Relaxed structures from a DFT study of these cases:
- Al on Ga's site with added F near the interface of amorphous Al2O3 on amorphous InGaZnO4
- Al on Ga's site near the interface of amorphous Al2O3 on amorphous InGaZnO4

They can include metastable forms and reference structures, such as a clean host or a free molecule. Learned potentials proposed many of the starting structures, and made any amorphous part.

A periodic cell (Al53FGa19In20O158Zn20, charge -1), relaxed in HSE06:
271
Lattice="11 0 0 0 11 0 0 0 25.6374" pbc="T T T"
O 7.587 9.463 0.224
O 0.267 9.9 0.21
Ga 8.284 3.751 0.268
In 2.58 3.933 0.485
Zn 6.875 0.219 0.604
O 5.7 7.171 0.604
Zn 3.611 0.521 0.676
O 8.993 5.326 1
Ga 5.681 5.291 1.056
In 10.971 6.117 1.137
In 3.58 7.511 1.052
O 1.394 7.7 1.095
In 9.42 9.082 1.064
O 5.875 3.223 1.157
O 3.831 5.389 1.28
O 9.04 2.663 1.55
O 3.369 9.742 1.516
O 3.078 2.203 1.6
Zn 10.949 2.844 1.61
O 0.402 0.932 1.691
Zn 1.499 9.662 1.78
O 5.628 0.321 2.125
O 0.902 4.413 2.168
Ga 5.81 2.076 2.538
O 9.708 7.501 2.477
O 8.844 10.491 2.579
O 6.389 5.564 2.831
Zn 8.437 5.806 2.836
O 4.367 7.705 3.05
Ga 10.419 0.272 3.088
Ga 2.889 1.98 3.391
O 0.476 9.705 3.447
In 4.387 9.887 3.366
Zn 8.821 2.821 3.463
O 1.145 6.657 3.644
O 7.137 1.951 3.82
O 4.625 2.657 3.857
Ga 1.326 4.798 3.946
Ga 10.842 7.935 3.877
O 2.968 0.287 4.017
Zn 5.006 4.687 3.968
O 9.263 4.552 4.119
In 6.107 7.391 4.242
O 10.094 1.541 4.323
Zn 2.959 7.077 4.253
O 6.176 9.459 4.287
O 1.7 2.922 4.369
In 7.619 10.932 4.399
O 3.204 5.129 4.553
O 7.975 6.977 4.957
Zn 1.699 10.131 4.972
O 3.073 8.793 5.112
Ga 5.732 2.348 5.463
O 6.173 4.165 5.501
Zn 0.103 2.611 5.64
O 10.784 8.092 5.654
O 0.784 4.768 5.806
In 8.326 5.071 5.832
O 8.938 10.193 5.78
O 5.094 6.783 6.002
O 6.607 0.882 6.068
In 2.721 3.91 6.265
O 4.127 2.273 6.527
Zn 0.369 6.463 6.586
In 8.815 8.266 6.626
O 1.09 10.665 6.731
In 3.98 8.259 6.9
O 9.789 2.297 7.143
Zn 2.702 0.816 7.184
O 1.494 2.449 7.164
Zn 5.71 5.28 7.173
O 9.495 6.295 7.19
In 9.935 0.171 7.337
O 4.18 10.353 7.366
O 1.838 7.489 7.543
O 7.593 4.422 7.653
O 6.977 8.74 7.657
Ga 0.936 9.091 7.741
In 6.34 10.791 7.805
O 3.922 4.439 7.97
O 10.181 9.154 8.189
Ga 4.378 2.57 8.427
In 8.108 2.557 8.441
O 8.231 0.345 8.587
O 6.085 1.944 8.662
In 0.285 2.879 8.803
Zn 8.717 5.622 8.835
O 4.155 8.164 8.983
O 5.889 5.899 9.063
O 3.31 1.184 9.158
Ga 3.821 10.15 9.248
O 1.987 9.62 9.305
In 6.338 7.924 9.447
O 10.676 0.99 9.45
O 9.586 3.962 9.485
Zn 2.281 7.497 9.561
Ga 4.372 5.165 9.711
O 5.603 10.244 9.797
O 1.716 3.797 9.973
O 8.492 7.127 10.016
O 4.515 3.377 10.289
Zn 1.049 10.95 10.323
O 0.624 6.831 10.431
In 8.953 0.127 10.564
Zn 6.027 2.037 10.68
O 7.992 2.055 10.673
Ga 10.101 7.849 10.654
O 3.342 6.242 10.812
Ga 2.865 2.689 10.994
O 10.555 9.706 10.996
O 1.921 1.203 11.513
In 9.074 3.575 11.482
O 6.05 7.496 11.453
In 1.339 5.17 11.595
O 3.811 9.352 11.85
Zn 5.582 10.382 11.78
Ga 4.316 7.498 11.915
O 7.663 10.142 11.868
Zn 7.815 6.793 12.095
O 5.27 1.256 12.225
O 10.866 3.659 12.308
O 9.503 7.864 12.419
O 2.826 3.853 12.454
O 7.954 4.898 12.52
Ga 10.455 9.459 12.919
O 10.391 0.451 13.031
Ga 1.115 1.193 13.131
Ga 2.761 9.21 13.421
O 3.503 7.376 13.516
O 0.946 8.505 13.508
Al 7.679 9.557 13.516
O 0.769 5.593 13.592
F 7.261 7.94 13.75
Ga 6.073 1.757 13.787
O 7.908 2.217 13.818
Zn 4.012 4.2 13.849
O 5.843 3.642 13.933
O 1.996 10.846 13.985
Al 0.043 4.046 14.092
Al 7.655 4.084 14.092
O 6.447 10.582 14.193
O 0.887 2.488 14.345
Al 0.738 7.049 14.515
O 9.222 9.761 14.455
In 9.348 1.098 14.855
O 9.42 3.984 14.864
O 7.357 5.487 15.192
O 4.054 5.562 15.35
O 3.252 9.185 15.265
O 10.194 7.194 15.387
Al 3.742 7.44 15.395
O 5.368 1.481 15.553
O 5.565 7.473 15.628
O 1.98 6.787 15.704
Al 2.051 10.39 15.75
O 3.055 3.369 15.787
Al 9.784 8.872 15.917
Al 6.232 10.977 15.888
O 0.667 4.271 16.046
Al 5.73 5.727 15.976
Al 8.671 6.42 15.988
Al 1.349 2.517 16.105
Al 2.393 5.069 16.109
O 7.934 0.319 16.334
O 0.371 9.676 16.306
O 2.162 0.998 16.375
O 8.239 8.137 16.448
O 10.486 1.93 16.469
Al 4.575 2.766 16.508
Al 9.783 3.635 16.687
O 5.673 4.111 16.888
O 5.548 9.739 16.897
Al 6.521 8.151 16.975
O 8.06 2.896 17.241
O 8.987 5.208 17.254
O 3.842 7.612 17.424
O 6.684 6.29 17.542
Al 7.262 4.433 17.652
O 2.655 10.132 17.674
Al 7.916 1.252 17.835
Al 4.13 9.261 17.831
O 2.451 5.204 17.876
O 4.201 1.943 17.998
O 1.501 2.603 18.083
Al 0.872 9.585 18.066
Al 2.564 1.047 18.19
Al 2.628 6.863 18.412
O 10.316 3.542 18.522
O 6.468 0.599 18.627
O 1.282 7.959 18.568
Al 10.876 1.831 18.712
Al 1.123 4.311 18.708
O 10.155 9.126 18.65
O 0.833 0.219 18.832
O 9.313 0.899 18.835
O 6.745 8.481 18.753
O 0.117 5.762 18.994
Al 7.212 6.794 19.225
Al 9.444 5.056 19.272
O 7.509 4.697 19.405
Al 10.654 7.463 19.352
Al 5.075 1.508 19.494
O 8.936 6.834 19.458
O 4.522 9.339 19.621
Al 9.456 10.358 19.689
Al 6.351 9.966 19.774
O 3.271 0.848 19.922
O 3.408 6.734 19.997
O 1.891 4.233 20.38
O 5.927 6.368 20.378
O 0.463 1.924 20.476
O 5.956 2.793 20.46
O 7.957 10.209 20.501
Al 0.975 0.197 20.735
Al 4.829 7.755 20.73
Al 6.158 4.606 20.796
O 2.02 9.728 20.849
O 5.543 0.343 20.861
Al 3.716 10.415 20.95
O 9.794 4.671 20.984
Al 2.946 5.467 21.109
O 0.097 7.475 21.066
O 10.415 10.424 21.115
O 6.19 8.777 21.44
Al 1.321 2.991 21.512
O 4.373 4.562 21.652
Al 6.591 1.649 21.802
Al 0.063 5.766 21.843
Al 1.651 8.165 21.797
O 3.614 8.281 21.999
Al 7.582 9.608 22.116
O 8.254 2.329 22.23
O 1.828 6.286 22.194
O 7.184 4.848 22.307
Al 8.854 4.181 22.398
O 1.011 0.468 22.544
O 2.708 2.438 22.517
O 0.486 3.988 22.659
O 3.853 10.91 22.738
Al 4.152 3.358 22.919
Al 10.601 10.244 22.884
O 6.98 0.095 22.975
O 9.047 9.068 22.972
O 5.617 2.4 23.105
O 9.785 5.924 23.109
Al 2.48 0.839 23.319
O 0.76 8.868 23.28
O 5.028 6.455 23.558
Al 4.15 7.92 23.621
Al 6.571 5.766 23.697
Al 5.344 10.821 23.687
Al 8.699 1.712 23.847
Al 9.282 7.459 23.755
O 9.987 0.521 24.168
O 9.313 3.522 24.17
O 7.579 7.166 24.17
O 5.373 9.128 24.232
Al 0.095 3.921 24.332
O 4.074 3.485 24.678
O 2.827 8.033 24.738
O 2.164 0.52 24.974
Al 5.719 2.641 24.996
Al 1.04 8.384 25.003
O 5.181 0.821 25.137
O 7.49 1.941 25.136
O 6.686 4.609 25.074
O 1.01 5.114 25.218
O 10.265 7.665 25.215
Al 6.567 8.219 25.181
O 0.568 2.552 25.316
Al 0.452 0.729 25.482

A periodic cell (Al53FGa19In20O158Zn20, charge +2, net moment 1 μB), relaxed in HSE06:
271
Lattice="11 0 0 0 11 0 0 0 25.6374" pbc="T T T"
O 7.581 9.439 0.224
O 0.26 9.888 0.237
Ga 8.309 3.719 0.296
In 2.598 3.929 0.49
Zn 6.92 0.201 0.635
O 5.701 7.171 0.623
Zn 3.54 0.522 0.658
Ga 5.705 5.293 1.034
In 3.588 7.493 1.044
In 9.412 9.05 1.032
O 9.011 5.281 1.078
In 10.971 6.11 1.123
O 1.403 7.691 1.114
O 5.858 3.199 1.165
O 3.857 5.364 1.314
O 3.08 2.181 1.641
O 9.084 2.639 1.605
Zn 10.99 2.869 1.607
O 3.346 9.809 1.604
O 0.412 0.942 1.734
Zn 1.471 9.629 1.804
O 0.944 4.444 2.171
O 5.84 0.251 2.335
Ga 5.815 2.072 2.541
O 9.674 7.51 2.503
O 8.822 10.54 2.48
O 6.417 5.543 2.824
Zn 8.49 5.765 2.921
O 4.329 7.683 3.037
Ga 10.383 0.273 3.076
Ga 2.849 1.986 3.428
Zn 8.854 2.825 3.497
O 0.43 9.711 3.476
In 4.281 9.864 3.47
O 1.083 6.685 3.692
O 7.161 2.039 3.816
O 4.612 2.652 3.865
Zn 5.001 4.648 3.869
Ga 1.371 4.853 3.941
Ga 10.778 7.961 3.909
In 7.385 10.869 4.089
O 2.943 0.355 4.219
O 9.401 4.49 4.247
Zn 2.906 7.088 4.181
In 6.072 7.301 4.199
O 1.685 3.005 4.378
O 6.04 9.345 4.407
O 10.144 1.435 4.49
O 3.258 5.168 4.565
O 7.946 6.85 4.95
Zn 1.601 10.142 5.026
O 2.964 8.793 5.063
Ga 5.755 2.383 5.421
O 6.259 4.175 5.444
O 8.754 10.075 5.488
Zn 0.126 2.97 5.619
O 10.675 8.141 5.706
O 6.52 0.824 5.887
O 0.899 4.922 5.883
In 8.383 4.985 5.941
O 5.125 6.829 6.064
In 2.801 4.051 6.344
In 9.797 0.532 6.473
In 8.69 8.209 6.477
O 4.197 2.436 6.606
Zn 0.358 6.583 6.674
O 0.853 10.731 6.742
In 3.892 8.278 6.829
Zn 2.746 0.939 7.005
O 9.744 2.635 7.018
Zn 5.729 5.261 7.025
O 1.533 2.558 7.156
O 4.125 10.378 7.208
O 9.472 6.303 7.288
O 1.783 7.702 7.602
In 6.417 10.8 7.619
O 7.067 8.775 7.684
O 7.446 4.539 7.794
Ga 0.855 9.303 7.943
O 4.141 4.642 8.041
O 8.464 0.428 8.117
Ga 4.462 2.615 8.52
In 8.119 2.587 8.484
O 6.143 1.869 8.62
O 10.216 9.031 8.725
In 0.271 2.993 8.768
O 4.245 8.226 8.918
O 3.305 1.167 9.029
Zn 8.747 5.577 8.971
Ga 3.864 10.21 9.073
O 2.048 9.733 9.389
O 10.977 1.095 9.524
In 6.318 8.148 9.486
O 9.495 3.823 9.607
Zn 2.347 7.562 9.568
O 5.596 10.391 9.676
Ga 4.542 5.228 9.816
O 6.138 6.116 9.928
O 1.683 3.892 10.007
In 9.396 10.853 9.963
Zn 1.663 0.502 10.11
O 4.528 3.413 10.281
O 8.659 6.994 10.285
Ga 10.217 7.968 10.342
O 0.692 6.897 10.448
Zn 6.21 1.161 10.52
O 8.144 1.545 10.536
O 7.694 9.445 10.674
O 3.406 6.338 10.758
Ga 2.924 3.003 11.131
O 10.306 9.527 11.361
In 1.128 5.221 11.616
Zn 7.406 6.216 11.623
O 2.251 1.397 11.687
In 9.1 2.96 11.656
O 7.295 10.013 11.768
O 3.665 9.246 11.942
Ga 4.191 7.389 12.048
O 5.313 1.195 12.213
O 10.899 3.534 12.325
O 8.033 4.606 12.382
O 5.98 7.476 12.389
O 2.83 4.213 12.485
Zn 5.171 10.319 12.487
O 10.271 0.829 12.888
Ga 1.038 1.38 13.041
Ga 10.629 9.89 13.152
Ga 2.463 9.044 13.389
O 0.721 8.334 13.457
O 0.533 5.595 13.597
O 3.278 7.244 13.586
F 8.17 7.744 13.608
Ga 5.975 2.035 13.663
O 7.828 2.224 13.711
O 5.803 3.837 13.924
Al 6.567 8.192 13.934
O 1.477 10.693 13.861
Al 7.715 4.112 14.048
Zn 3.931 4.372 13.96
Al 0.029 3.998 14.121
O 6.166 9.905 14.148
O 1.066 2.574 14.347
Al 0.641 6.984 14.598
O 9.524 9.973 14.609
In 9.247 1.076 14.849
O 9.402 3.846 14.859
O 7.407 5.552 15.088
O 3.154 9.216 15.138
O 5.314 1.394 15.318
Al 3.62 7.452 15.422
O 5.702 7.526 15.364
O 4.083 5.655 15.487
O 10.189 7.183 15.552
O 1.927 6.742 15.747
Al 1.944 10.374 15.72
Al 6.13 10.833 15.665
O 3.113 3.404 15.773
Al 5.795 5.678 15.93
Al 8.648 6.446 16.044
Al 9.815 8.904 15.969
Al 1.364 2.492 16.11
O 0.665 4.252 16.078
O 7.75 0.306 16.202
Al 2.38 5.045 16.181
O 2.226 0.978 16.282
O 10.512 1.883 16.412
Al 4.61 2.687 16.433
O 8.186 8.195 16.387
O 0.451 9.588 16.381
Al 9.781 3.558 16.695
O 5.754 4.03 16.776
O 5.518 9.698 16.852
Al 6.524 8.174 17.012
O 8.073 2.777 17.249
O 8.917 5.123 17.215
O 3.896 7.628 17.341
O 6.628 6.33 17.45
Al 7.277 4.296 17.654
O 2.692 10.124 17.659
Al 7.865 1.117 17.783
O 4.269 1.871 17.924
O 2.486 5.175 17.921
Al 4.155 9.273 17.881
O 1.523 2.558 18.045
Al 0.933 9.533 18.113
Al 2.602 1.007 18.157
Al 2.706 6.84 18.414
O 10.31 3.48 18.51
O 1.356 7.914 18.612
O 10.188 9.062 18.634
O 6.466 0.505 18.663
O 9.316 0.775 18.729
Al 10.87 1.763 18.688
Al 1.127 4.268 18.713
O 0.866 0.187 18.822
O 6.746 8.456 18.767
O 0.102 5.713 18.937
Al 7.203 6.742 19.207
Al 9.442 5.017 19.26
Al 10.675 7.407 19.331
O 7.472 4.689 19.366
O 8.933 6.793 19.381
Al 5.094 1.464 19.49
O 4.532 9.306 19.646
Al 9.459 10.283 19.678
Al 6.363 9.934 19.825
O 3.322 0.832 19.884
O 3.465 6.695 19.992
O 0.456 1.896 20.447
O 1.882 4.204 20.382
O 5.947 6.343 20.391
O 5.965 2.761 20.46
O 7.974 10.175 20.527
Al 0.967 0.173 20.728
Al 6.143 4.577 20.817
Al 4.849 7.726 20.77
O 5.546 0.315 20.895
O 2.038 9.725 20.851
O 9.777 4.658 20.972
Al 3.735 10.415 20.968
Al 2.952 5.435 21.106
O 0.094 7.437 21.05
O 10.425 10.378 21.098
Al 1.301 2.956 21.509
O 6.201 8.756 21.463
O 4.378 4.531 21.665
Al 6.596 1.624 21.818
Al 0.062 5.739 21.844
Al 1.651 8.145 21.791
O 3.61 8.253 22.007
Al 7.59 9.592 22.149
O 8.255 2.313 22.249
O 1.83 6.26 22.182
O 7.182 4.816 22.317
Al 8.862 4.16 22.409
O 0.991 0.464 22.532
O 2.696 2.419 22.519
O 0.455 3.953 22.652
O 3.852 10.902 22.766
Al 4.147 3.321 22.929
Al 10.6 10.225 22.879
O 6.993 0.081 23.012
O 9.061 9.05 22.99
O 5.604 2.342 23.134
O 9.786 5.895 23.112
Al 2.459 0.819 23.314
O 0.767 8.853 23.28
O 5.038 6.449 23.584
Al 4.153 7.915 23.629
Al 6.58 5.745 23.704
Al 5.347 10.827 23.724
Al 9.289 7.433 23.754
Al 8.693 1.687 23.862
O 9.989 0.502 24.185
O 9.315 3.503 24.202
O 7.589 7.145 24.18
O 5.372 9.122 24.24
Al 0.1 3.901 24.335
O 4.076 3.452 24.691
O 2.838 8.044 24.762
O 2.131 0.495 24.968
Al 5.72 2.612 25.02
Al 1.048 8.382 25.006
O 6.704 4.599 25.099
O 5.195 0.785 25.228
O 7.502 1.929 25.176
O 1.02 5.097 25.216
O 10.28 7.636 25.218
Al 6.563 8.201 25.174
O 0.576 2.54 25.336
Al 0.428 0.718 25.495

A periodic cell (Al53FGa19In20O158Zn20, net moment 1 μB), relaxed in HSE06:
271
Lattice="11 0 0 0 11 0 0 0 25.6374" pbc="T T T"
Ga 8.284 3.737 0.271
O 7.588 9.453 0.254
O 0.259 9.894 0.252
In 2.595 3.94 0.493
Zn 6.847 0.205 0.585
O 5.701 7.173 0.621
Zn 3.601 0.509 0.68
O 8.997 5.319 0.996
Ga 5.695 5.295 1.069
In 10.97 6.113 1.12
In 3.59 7.516 1.08
O 1.397 7.687 1.112
In 9.415 9.061 1.107
O 5.885 3.222 1.17
O 3.844 5.391 1.306
O 3.08 2.199 1.606
O 9.05 2.667 1.57
Zn 10.964 2.86 1.615
O 3.366 9.738 1.554
O 0.409 0.943 1.718
Zn 1.498 9.629 1.813
O 5.613 0.317 2.117
O 0.907 4.444 2.181
Ga 5.827 2.064 2.544
O 9.728 7.482 2.535
O 8.879 10.455 2.655
Zn 8.464 5.767 2.834
O 6.421 5.579 2.852
Ga 10.451 0.273 3.115
O 4.399 7.724 3.092
Ga 2.913 1.976 3.398
In 4.422 9.901 3.39
Zn 8.827 2.804 3.482
O 0.497 9.699 3.499
O 1.187 6.691 3.726
O 7.149 1.923 3.83
O 4.649 2.654 3.872
Ga 1.374 4.826 3.947
Ga 10.856 7.935 3.944
Zn 5.051 4.678 3.982
O 2.993 0.295 4.071
O 9.27 4.536 4.149
Zn 3.008 7.097 4.317
In 6.147 7.401 4.279
O 6.217 9.474 4.329
O 10.084 1.507 4.385
O 1.718 2.939 4.353
In 7.69 10.921 4.461
O 3.251 5.138 4.567
Zn 1.725 10.122 5.009
O 7.997 6.992 5.061
O 3.111 8.808 5.189
Ga 5.774 2.335 5.477
O 6.211 4.156 5.525
Zn 0.113 2.681 5.616
O 10.823 8.111 5.747
O 0.823 4.77 5.816
In 8.353 5.059 5.871
O 8.977 10.171 5.917
O 6.706 0.905 6.106
O 5.148 6.803 6.063
In 2.767 3.893 6.249
O 4.159 2.258 6.536
Zn 0.434 6.452 6.627
In 8.848 8.228 6.705
O 1.06 10.629 6.787
In 4.05 8.284 6.963
O 1.511 2.441 7.137
O 9.793 2.399 7.147
Zn 2.735 0.807 7.166
Zn 5.742 5.282 7.212
O 9.558 6.262 7.242
In 10.001 0.282 7.331
O 4.308 10.372 7.395
O 1.918 7.477 7.598
O 7.599 4.461 7.705
O 7.056 8.768 7.772
Ga 0.972 9.057 7.794
In 6.439 10.805 7.84
O 3.955 4.438 7.965
Ga 4.38 2.564 8.451
In 8.106 2.587 8.476
O 10.269 8.935 8.491
O 8.341 0.366 8.628
O 6.099 1.929 8.623
In 0.308 2.96 8.761
Zn 8.768 5.615 8.891
O 3.281 1.156 9.11
O 5.902 5.894 9.146
O 4.295 8.265 9.059
O 2.087 9.623 9.287
Ga 3.916 10.214 9.273
O 10.819 1.017 9.365
O 9.581 3.94 9.549
In 6.4 7.894 9.509
Zn 2.33 7.553 9.613
Ga 4.368 5.135 9.719
O 1.69 3.885 9.981
O 5.605 10.503 10.023
O 8.533 7.14 10.063
Zn 1.278 0.074 10.242
O 4.484 3.35 10.287
Ga 10.165 8.14 10.34
O 0.601 6.952 10.47
In 9.194 0.249 10.622
Zn 6.018 1.525 10.566
O 7.969 1.993 10.684
O 3.365 6.28 10.782
Ga 2.86 2.838 11.061
O 10.841 9.857 11.065
In 9.036 3.487 11.538
O 2.007 1.296 11.555
In 1.21 5.246 11.578
O 6.078 7.649 11.55
O 7.913 10.018 11.745
Ga 4.319 7.481 11.917
O 3.687 9.306 11.894
Zn 7.84 6.779 11.989
Zn 5.411 10.308 12.152
O 5.171 1.255 12.255
O 10.875 3.545 12.297
O 9.271 8.374 12.255
O 2.764 4.039 12.463
O 8.055 4.958 12.523
O 10.174 0.715 12.853
Ga 0.957 1.318 13.018
Ga 10.683 9.719 12.975
O 0.83 8.287 13.413
Ga 2.57 9.034 13.36
Al 7.905 9.332 13.395
O 3.494 7.26 13.51
O 0.564 5.58 13.561
Ga 5.921 2.053 13.67
O 7.768 2.314 13.718
Zn 3.953 4.486 13.803
F 7.505 7.724 13.829
O 1.423 10.657 13.838
O 5.781 3.88 13.864
O 6.475 10.25 13.976
Al 0.017 3.996 14.089
Al 7.657 4.164 14.071
O 0.946 2.501 14.332
O 9.346 9.834 14.439
Al 0.63 6.966 14.568
In 9.223 1.222 14.796
O 9.392 3.843 14.841
O 3.128 9.211 15.13
O 7.371 5.483 15.218
O 5.321 1.454 15.358
O 4.024 5.583 15.434
O 10.115 7.19 15.436
Al 3.704 7.449 15.398
O 5.543 7.476 15.587
Al 6.176 10.897 15.606
O 1.938 6.753 15.678
Al 1.895 10.364 15.666
O 3.036 3.366 15.799
Al 9.76 8.897 15.92
O 0.636 4.258 16.03
Al 5.728 5.722 15.966
Al 1.347 2.496 16.089
Al 2.369 5.043 16.138
Al 8.583 6.47 16.087
O 7.816 0.344 16.182
O 2.156 0.956 16.266
O 0.351 9.627 16.329
O 10.474 1.898 16.419
Al 4.566 2.724 16.442
O 8.196 8.223 16.449
Al 9.777 3.6 16.685
O 5.678 4.069 16.837
O 5.493 9.778 16.782
Al 6.474 8.204 16.927
O 8.051 2.844 17.218
O 8.976 5.168 17.244
O 3.801 7.656 17.375
O 6.71 6.295 17.489
Al 7.258 4.381 17.63
O 2.634 10.124 17.643
Al 7.864 1.181 17.76
Al 4.129 9.299 17.824
O 4.221 1.864 17.915
O 2.425 5.2 17.89
O 1.494 2.563 18.035
Al 2.561 1.006 18.133
Al 0.873 9.556 18.08
Al 2.633 6.863 18.407
O 10.308 3.506 18.51
O 6.462 0.55 18.631
O 1.277 7.931 18.577
O 9.289 0.834 18.746
Al 10.855 1.79 18.685
Al 1.104 4.282 18.715
O 6.676 8.485 18.709
O 10.152 9.098 18.65
O 0.823 0.198 18.816
O 0.09 5.733 18.997
Al 7.184 6.801 19.191
Al 9.416 5.036 19.264
O 7.485 4.678 19.376
O 8.908 6.826 19.415
Al 10.639 7.439 19.351
Al 5.068 1.487 19.463
O 4.498 9.341 19.612
Al 9.441 10.333 19.674
Al 6.334 9.961 19.777
O 3.272 0.848 19.877
O 3.413 6.719 19.981
O 0.447 1.912 20.448
O 5.936 2.781 20.439
O 1.887 4.202 20.37
O 5.918 6.362 20.355
O 7.946 10.174 20.491
Al 0.955 0.188 20.724
Al 4.813 7.746 20.733
Al 6.144 4.598 20.785
O 2.012 9.728 20.844
O 5.522 0.337 20.857
Al 3.705 10.433 20.935
O 9.763 4.67 20.979
Al 2.933 5.451 21.095
O 0.073 7.471 21.066
O 10.395 10.423 21.105
O 6.173 8.768 21.427
Al 1.304 2.966 21.507
O 4.364 4.557 21.646
Al 6.574 1.646 21.793
Al 0.041 5.757 21.839
Al 1.637 8.158 21.798
O 3.595 8.254 22.003
Al 7.57 9.594 22.113
O 8.241 2.32 22.23
O 1.808 6.269 22.172
O 7.17 4.841 22.301
Al 8.839 4.168 22.4
O 0.995 0.473 22.532
O 2.697 2.431 22.52
O 0.46 3.967 22.648
O 3.836 10.901 22.731
Al 4.142 3.354 22.918
Al 10.586 10.241 22.88
O 6.967 0.085 22.966
O 9.037 9.06 22.973
O 5.608 2.396 23.102
O 9.779 5.918 23.117
Al 2.463 0.829 23.32
O 0.752 8.868 23.288
O 5.023 6.45 23.57
Al 4.141 7.913 23.629
Al 6.566 5.76 23.699
Al 5.33 10.817 23.678
Al 8.691 1.7 23.847
Al 9.278 7.454 23.765
O 9.981 0.507 24.173
O 9.305 3.51 24.174
O 7.575 7.161 24.177
O 5.373 9.124 24.233
Al 0.092 3.902 24.328
O 4.074 3.485 24.68
O 2.827 8.039 24.758
O 2.15 0.5 24.976
Al 5.716 2.641 24.997
Al 1.04 8.392 25.017
O 5.169 0.817 25.131
O 7.486 1.932 25.142
O 6.686 4.604 25.08
O 1.014 5.093 25.214
O 10.261 7.664 25.23
Al 6.567 8.216 25.188
O 0.555 2.538 25.326
Al 0.443 0.719 25.502
